Relaxed structures: TlAu3O6

Sheets with different numbers of layers were taken from layered TlAu3O6, stacked as in the bulk. Each sheet stands free in vacuum, and its atoms and in-plane lattice relaxed.

TlAu3O6 (C2/m), relaxed in rVV10 (our DFT code):
{"group": "C2/m", "cell": {"a": 10.779, "b": 6.887, "c": 4.106, "beta": 101.83}, "sites": [["Au", "2b", 0, 0.5, 0], ["Au", "4f", 0.25, 0.25, 0.5], ["O", "4i", 0.1514, 0, 0.5368], ["O", "8j", 0.1278, 0.2847, 0.0595], ["Tl", "2a", 0, 0, 0]]}

TlAu3O6 (C2/m), relaxed in LDA (SIESTA):
{"group": "C2/m", "cell": {"a": 10.529, "b": 6.718, "c": 3.962, "beta": 102.05}, "sites": [["Au", "2b", 0, 0.5, 0], ["Au", "4f", 0.25, 0.25, 0.5], ["O", "4i", 0.149, 0, 0.5398], ["O", "8j", 0.1291, 0.2838, 0.0451], ["Tl", "2a", 0, 0, 0]]}

A sheet of TlAu3O6 (C2/m), 1 layer, relaxed in HSE06+D3 (VASP):
10
Lattice="6.651 0 0 -3.3255 5.7599 0 0 0 14.6712" pbc="T T F"
O 0 2.154 6.55
O -1.46 4.683 6.55
O 1.46 4.683 6.55
Tl 0 0 7.336
Au 3.326 0 7.336
Au -1.663 2.88 7.336
Au 1.663 2.88 7.336
O 1.865 1.077 8.121
O 4.786 1.077 8.121
O 3.326 3.606 8.121

A sheet of TlAu3O6 (C2/m), 1 layer, relaxed in rVV10 (our DFT code):
10
Lattice="6.7856 0 0 -3.3928 5.8765 0 0 0 14.6712" pbc="T T F"
O 0 2.218 6.498
O -1.472 4.768 6.498
O 1.472 4.768 6.498
Tl 0 0 7.336
Au 3.393 0 7.336
Au -1.696 2.938 7.336
Au 1.696 2.938 7.336
O 1.92 1.109 8.173
O 4.865 1.109 8.173
O 3.393 3.659 8.173

A sheet of TlAu3O6 (C2/m), 1 layer, relaxed in r2SCAN+D3(BJ) (our DFT code):
10
Lattice="6.6502 0 0 -3.3251 5.7592 0 0 0 14.6712" pbc="T T F"
O 0 2.162 6.515
O -1.452 4.678 6.515
O 1.452 4.678 6.515
Tl 0 0 7.336
Au 3.325 0 7.336
Au -1.663 2.88 7.336
Au 1.663 2.88 7.336
O 1.873 1.081 8.156
O 4.777 1.081 8.156
O 3.325 3.597 8.156

A sheet of TlAu3O6 (C2/m), 1 layer, relaxed in r2SCAN+rVV10 (our DFT code):
10
Lattice="6.6345 0 0 -3.3172 5.7456 0 0 0 14.6712" pbc="T T F"
O 0 2.156 6.51
O -1.45 4.668 6.51
O 1.45 4.668 6.51
Tl 0 0 7.336
Au 3.317 0 7.336
Au -1.659 2.873 7.336
Au 1.659 2.873 7.336
O 1.867 1.078 8.162
O 4.767 1.078 8.162
O 3.317 3.59 8.162

A sheet of TlAu3O6 (C2/m), 1 layer, relaxed in LDA (SIESTA):
10
Lattice="6.5983 0 0 -3.2992 5.7143 0 0 0 14.6712" pbc="T T F"
O 0 2.147 6.482
O -1.439 4.641 6.482
O 1.439 4.641 6.482
Tl 0 0 7.336
Au 3.299 0 7.336
Au -1.65 2.857 7.336
Au 1.65 2.857 7.336
O 1.86 1.074 8.189
O 4.739 1.074 8.189
O 3.299 3.567 8.189

A sheet of TlAu3O6 (C2/m), 2 layers, relaxed in HSE06+D3 (VASP):
20
Lattice="6.6653 0 0 -3.3327 5.8452 0 0 0 18.2403" pbc="T T F"
O 0 2.215 6.515
O -1.493 4.758 6.548
O 1.493 4.758 6.548
Au 0 5.844 7.235
Au -1.666 2.942 7.291
Au 1.666 2.942 7.291
Tl 0 0.041 7.443
O 1.9 1.107 7.995
O 4.765 1.107 7.995
O 3.333 3.655 8.129
O 0 0.234 10.111
O -1.433 2.782 10.245
O 1.433 2.782 10.245
Tl 3.333 3.849 10.797
Au 1.666 0.947 10.949
Au 4.999 0.947 10.949
Au 0 3.89 11.005
O 3.333 1.674 11.725
O -1.493 4.977 11.692
O 1.493 4.977 11.692

A sheet of TlAu3O6 (C2/m), 2 layers, relaxed in rVV10 (our DFT code):
20
Lattice="6.8255 0 0 -3.4127 5.9626 0 0 0 18.2403" pbc="T T F"
O 0 2.262 6.466
O -1.507 4.832 6.487
O 1.507 4.832 6.487
Au 0 5.947 7.232
Au -1.702 2.989 7.288
Au 1.702 2.989 7.288
Tl 0 0.032 7.434
O 1.969 1.124 8.044
O 4.857 1.124 8.044
O 3.413 3.706 8.147
O 0 0.262 10.094
O -1.444 2.843 10.196
O 1.444 2.843 10.196
Tl 3.413 3.935 10.806
Au 1.711 0.978 10.953
Au 5.115 0.978 10.953
Au 0 3.983 11.008
O 3.413 1.706 11.775
O -1.507 5.098 11.753
O 1.507 5.098 11.753

A sheet of TlAu3O6 (C2/m), 2 layers, relaxed in r2SCAN+D3(BJ) (our DFT code):
20
Lattice="6.6812 0 0 -3.3406 5.8488 0 0 0 18.2403" pbc="T T F"
O 0 2.223 6.496
O -1.488 4.758 6.523
O 1.488 4.758 6.523
Au 0 5.847 7.245
Au -1.667 2.945 7.302
Au 1.667 2.945 7.302
Tl 0 0.043 7.457
O 1.917 1.112 8.039
O 4.765 1.112 8.039
O 3.341 3.652 8.155
O 0 0.239 10.085
O -1.424 2.779 10.201
O 1.424 2.779 10.201
Tl 3.341 3.849 10.784
Au 1.673 0.947 10.939
Au 5.008 0.947 10.939
Au 0 3.893 10.995
O 3.341 1.669 11.744
O -1.488 4.983 11.717
O 1.488 4.983 11.717

A sheet of TlAu3O6 (C2/m), 2 layers, relaxed in r2SCAN+rVV10 (our DFT code):
20
Lattice="6.6731 0 0 -3.3366 5.8407 0 0 0 18.2403" pbc="T T F"
O 0 2.215 6.508
O -1.488 4.748 6.534
O 1.488 4.748 6.534
Au -1.665 2.937 7.316
Au 1.665 2.937 7.316
Au 0 5.834 7.26
Tl 0 0.04 7.472
O 1.915 1.106 8.056
O 4.758 1.106 8.056
O 3.337 3.645 8.171
O 0 0.242 10.07
O -1.421 2.78 10.184
O 1.421 2.78 10.184
Tl 3.337 3.846 10.768
Au 1.672 0.949 10.925
Au 5.001 0.949 10.925
Au 0 3.893 10.98
O 3.337 1.672 11.733
O -1.488 4.979 11.706
O 1.488 4.979 11.706

A sheet of TlAu3O6 (C2/m), 2 layers, relaxed in LDA (SIESTA):
20
Lattice="6.6558 0 0 -3.3279 5.8009 0 0 0 18.2403" pbc="T T F"
O 0 2.181 6.529
O -1.48 4.696 6.538
O 1.48 4.696 6.538
Au 0 5.775 7.298
Au -1.658 2.9 7.363
Au 1.658 2.9 7.363
Tl 0 0.021 7.476
O 1.917 1.077 8.133
O 4.739 1.077 8.133
O 3.328 3.61 8.217
O 0 0.249 10.024
O -1.411 2.783 10.108
O 1.411 2.783 10.108
Tl 3.328 3.839 10.765
Au 1.67 0.96 10.878
Au 4.986 0.96 10.878
Au 0 3.886 10.943
O 3.328 1.678 11.712
O -1.48 4.965 11.702
O 1.48 4.965 11.702
